Relaxed structures from a DFT study of CH2C(O)CHC(CH)O adsorbed on Rh(111) precovered with 3.0 I per nm²

They can include metastable forms and reference structures, such as a clean host or a free molecule. Learned potentials proposed many of the starting structures, and made any amorphous part.

A slab (C5H4I3O2Rh64), relaxed in rev-vdW-DF2 with the first 32 atoms held:
78
Lattice="10.7803 0 0 -5.3901 9.336 0 0 0 22.5" pbc="T T F"
Rh 0 1.556 6
Rh 2.695 1.556 6
Rh 5.39 1.556 6
Rh 8.085 1.556 6
Rh -1.347 3.89 6
Rh 1.347 3.89 6
Rh 4.043 3.89 6
Rh 6.738 3.89 6
Rh -2.695 6.224 6
Rh 0 6.224 6
Rh 2.695 6.224 6
Rh 5.39 6.224 6
Rh -4.043 8.558 6
Rh -1.348 8.558 6
Rh 1.348 8.558 6
Rh 4.043 8.558 6
Rh 1.347 0.778 8.2
Rh 4.043 0.778 8.2
Rh 6.738 0.778 8.2
Rh 9.433 0.778 8.2
Rh 0 3.112 8.2
Rh 2.695 3.112 8.2
Rh 5.39 3.112 8.2
Rh 8.085 3.112 8.2
Rh -1.347 5.446 8.2
Rh 1.347 5.446 8.2
Rh 4.043 5.446 8.2
Rh 6.738 5.446 8.2
Rh -2.695 7.78 8.2
Rh 0 7.78 8.2
Rh 2.695 7.78 8.2
Rh 5.39 7.78 8.2
Rh 5.404 4.674 10.341
Rh 0 0.002 10.393
Rh 2.688 0 10.37
Rh 5.386 0.014 10.368
Rh 8.087 0.006 10.369
Rh -1.342 2.326 10.417
Rh 1.343 2.331 10.389
Rh 4.052 2.327 10.378
Rh 6.73 2.33 10.378
Rh -2.685 4.663 10.361
Rh 0.02 4.652 10.399
Rh 2.675 4.665 10.368
Rh -4.037 7.009 10.389
Rh -1.344 7.005 10.364
Rh 1.342 7.01 10.399
Rh 4.039 7.005 10.351
Rh 4.077 3.939 12.479
Rh 6.751 3.917 12.5
Rh -2.716 6.24 12.546
Rh 2.667 6.222 12.536
Rh 5.408 6.213 12.544
Rh -1.349 8.554 12.508
Rh 1.311 8.562 12.541
Rh 4.017 8.552 12.546
Rh -0.048 1.549 12.624
Rh 2.668 1.514 12.571
Rh 8.083 1.578 12.564
Rh -1.35 3.861 12.563
Rh 1.383 3.888 12.617
Rh 0.025 6.245 12.56
Rh -4.047 8.537 12.581
Rh 5.292 1.665 12.859
C 4.317 2.972 14.199
C 2.902 2.623 14.522
O 1.993 3.578 14.618
C 1.251 0.64 14.712
C 2.586 1.231 14.693
I -1.376 5.476 14.716
I 4.01 6.87 14.709
O -4.155 8.668 14.678
I 6.82 0.666 14.801
C 0.023 1.402 14.761
H 3.384 0.547 14.996
H 4.941 3.426 14.985
H 9.94 0.822 15.101
H 0.101 2.414 15.163

A slab (C5H4I3O2Rh64), relaxed in rev-vdW-DF2 with the first 32 atoms held:
78
Lattice="10.7803 0 0 -5.3901 9.336 0 0 0 22.5" pbc="T T F"
Rh 0 1.556 6
Rh 2.695 1.556 6
Rh 5.39 1.556 6
Rh 8.085 1.556 6
Rh -1.347 3.89 6
Rh 1.347 3.89 6
Rh 4.043 3.89 6
Rh 6.738 3.89 6
Rh -2.695 6.224 6
Rh 0 6.224 6
Rh 2.695 6.224 6
Rh 5.39 6.224 6
Rh -4.043 8.558 6
Rh -1.348 8.558 6
Rh 1.348 8.558 6
Rh 4.043 8.558 6
Rh 1.347 0.778 8.2
Rh 4.043 0.778 8.2
Rh 6.738 0.778 8.2
Rh 9.433 0.778 8.2
Rh 0 3.112 8.2
Rh 2.695 3.112 8.2
Rh 5.39 3.112 8.2
Rh 8.085 3.112 8.2
Rh -1.347 5.446 8.2
Rh 1.347 5.446 8.2
Rh 4.043 5.446 8.2
Rh 6.738 5.446 8.2
Rh -2.695 7.78 8.2
Rh 0 7.78 8.2
Rh 2.695 7.78 8.2
Rh 5.39 7.78 8.2
Rh 0.008 0.007 10.381
Rh 2.693 0.01 10.384
Rh 8.085 0.004 10.372
Rh -1.345 2.338 10.369
Rh 1.348 2.335 10.383
Rh 4.041 2.346 10.365
Rh 6.739 2.342 10.358
Rh -2.695 4.678 10.386
Rh 0.009 4.655 10.408
Rh 2.695 4.661 10.395
Rh 5.388 4.665 10.388
Rh -4.044 7.01 10.373
Rh -1.356 7.003 10.364
Rh 1.338 6.99 10.369
Rh 4.039 6.996 10.355
Rh -0.003 9.333 10.377
Rh 8.085 1.532 12.537
Rh 2.746 1.56 12.544
Rh 5.399 1.55 12.508
Rh 2.691 6.2 12.534
Rh 5.395 6.233 12.513
Rh 4.044 8.547 12.517
Rh 1.321 8.584 12.538
Rh 0.019 1.531 12.634
Rh -1.319 3.871 12.551
Rh 1.322 3.889 12.626
Rh 4.055 3.904 12.58
Rh 6.702 3.917 12.551
Rh -0.014 6.211 12.57
Rh -2.74 6.255 12.563
Rh -1.343 8.578 12.556
Rh -4.074 8.59 12.651
C 0.617 0.407 14.23
C 2.843 1.634 14.642
O 3.819 3.799 14.621
C 2.709 3.095 14.652
I 8.01 3.066 14.706
C 1.435 3.777 14.747
I -1.407 7.031 14.735
I 2.659 7.749 14.714
H 5.191 9.275 14.802
H 3.82 1.33 15.041
C 1.733 0.749 15.135
H 0.599 3.195 15.148
H 1.503 4.798 15.136
O 1.802 0.255 16.262

A slab (C5H4I3O2Rh64), relaxed in rev-vdW-DF2 with the first 32 atoms held:
78
Lattice="10.7803 0 0 -5.3901 9.336 0 0 0 22.5" pbc="T T F"
Rh 0 1.556 6
Rh 2.695 1.556 6
Rh 5.39 1.556 6
Rh 8.085 1.556 6
Rh -1.347 3.89 6
Rh 1.347 3.89 6
Rh 4.043 3.89 6
Rh 6.738 3.89 6
Rh -2.695 6.224 6
Rh 0 6.224 6
Rh 2.695 6.224 6
Rh 5.39 6.224 6
Rh -4.043 8.558 6
Rh -1.348 8.558 6
Rh 1.348 8.558 6
Rh 4.043 8.558 6
Rh 1.347 0.778 8.2
Rh 4.043 0.778 8.2
Rh 6.738 0.778 8.2
Rh 9.433 0.778 8.2
Rh 0 3.112 8.2
Rh 2.695 3.112 8.2
Rh 5.39 3.112 8.2
Rh 8.085 3.112 8.2
Rh -1.347 5.446 8.2
Rh 1.347 5.446 8.2
Rh 4.043 5.446 8.2
Rh 6.738 5.446 8.2
Rh -2.695 7.78 8.2
Rh 0 7.78 8.2
Rh 2.695 7.78 8.2
Rh 5.39 7.78 8.2
Rh 0.001 0.001 10.372
Rh 2.695 0.002 10.378
Rh -1.343 2.333 10.356
Rh 1.338 2.34 10.399
Rh 4.03 2.336 10.359
Rh 6.736 2.335 10.373
Rh -2.695 4.679 10.358
Rh 0 4.671 10.376
Rh 2.679 4.679 10.378
Rh 5.381 4.677 10.357
Rh -4.043 7.013 10.38
Rh -1.34 7.009 10.422
Rh 1.344 6.993 10.38
Rh 4.032 7.004 10.401
Rh -0.01 9.317 10.37
Rh 2.69 9.334 10.361
Rh -0.01 1.587 12.547
Rh 5.379 1.595 12.493
Rh 8.031 1.573 12.533
Rh -1.36 3.888 12.512
Rh 4.041 3.871 12.507
Rh 6.725 3.856 12.545
Rh 5.355 6.239 12.547
Rh 4.018 8.537 12.548
Rh -4.042 8.551 12.545
Rh 2.703 1.587 12.558
Rh 1.347 3.869 12.618
Rh -2.683 6.218 12.55
Rh -0.024 6.186 12.587
Rh 2.704 6.221 12.575
Rh 1.336 8.561 12.569
Rh -1.298 8.56 12.82
C 0.245 8.706 14.232
O 2.518 6.138 14.622
I 9.312 0.808 14.712
C 1.43 4.015 14.734
I 6.68 5.391 14.714
C 1.394 5.465 14.666
C 0.11 6.173 14.688
I 2.45 0.126 14.785
H 5.683 0.336 14.772
H 2.384 3.609 15.086
H -0.694 5.583 15.15
H 0.548 3.529 15.165
C 0.099 7.593 15.198
O -0.11 7.81 16.389

A slab (C5H4I3O2Rh64), relaxed in rev-vdW-DF2 with the first 32 atoms held:
78
Lattice="10.7803 0 0 -5.3901 9.336 0 0 0 22.5" pbc="T T F"
Rh 0 1.556 6
Rh 2.695 1.556 6
Rh 5.39 1.556 6
Rh 8.085 1.556 6
Rh -1.347 3.89 6
Rh 1.347 3.89 6
Rh 4.043 3.89 6
Rh 6.738 3.89 6
Rh -2.695 6.224 6
Rh 0 6.224 6
Rh 2.695 6.224 6
Rh 5.39 6.224 6
Rh -4.043 8.558 6
Rh -1.348 8.558 6
Rh 1.348 8.558 6
Rh 4.043 8.558 6
Rh 1.347 0.778 8.2
Rh 4.043 0.778 8.2
Rh 6.738 0.778 8.2
Rh 9.433 0.778 8.2
Rh 0 3.112 8.2
Rh 2.695 3.112 8.2
Rh 5.39 3.112 8.2
Rh 8.085 3.112 8.2
Rh -1.347 5.446 8.2
Rh 1.347 5.446 8.2
Rh 4.043 5.446 8.2
Rh 6.738 5.446 8.2
Rh -2.695 7.78 8.2
Rh 0 7.78 8.2
Rh 2.695 7.78 8.2
Rh 5.39 7.78 8.2
Rh 4.041 6.993 10.346
Rh 0.004 -0.001 10.39
Rh 2.681 0.014 10.419
Rh 5.375 0.002 10.354
Rh -1.331 2.327 10.383
Rh 1.342 2.329 10.398
Rh 4.025 2.338 10.354
Rh 6.73 2.334 10.361
Rh -2.693 4.669 10.356
Rh 0.008 4.657 10.406
Rh 2.677 4.657 10.376
Rh 5.406 4.671 10.357
Rh -4.046 7.015 10.395
Rh -1.365 7.003 10.375
Rh 1.337 6.994 10.365
Rh 2.692 9.328 10.371
Rh 8.059 1.54 12.497
Rh 5.41 1.56 12.523
Rh 4.074 3.924 12.518
Rh 6.73 3.87 12.537
Rh -0.003 6.2 12.544
Rh 2.664 6.206 12.529
Rh 5.381 6.212 12.543
Rh 3.996 8.546 12.539
Rh -1.37 8.557 12.548
Rh 1.344 8.592 12.539
Rh -0.072 1.534 12.628
Rh -1.345 3.87 12.568
Rh 1.323 3.902 12.582
Rh -2.71 6.227 12.554
Rh -4.061 8.552 12.6
Rh 2.728 1.543 12.77
C 3.889 2.854 14.132
C 2.522 2.687 14.64
O 1.622 3.631 14.634
H 4.711 2.43 14.741
I 8.035 4.632 14.736
I 3.956 6.851 14.712
I -0.009 7.821 14.729
O -4.337 8.648 14.69
C 0.981 0.617 14.771
C -0.265 1.338 14.764
C 2.274 1.28 14.869
H 9.633 0.742 15.015
H -0.238 2.348 15.179
H 3.076 0.663 15.285
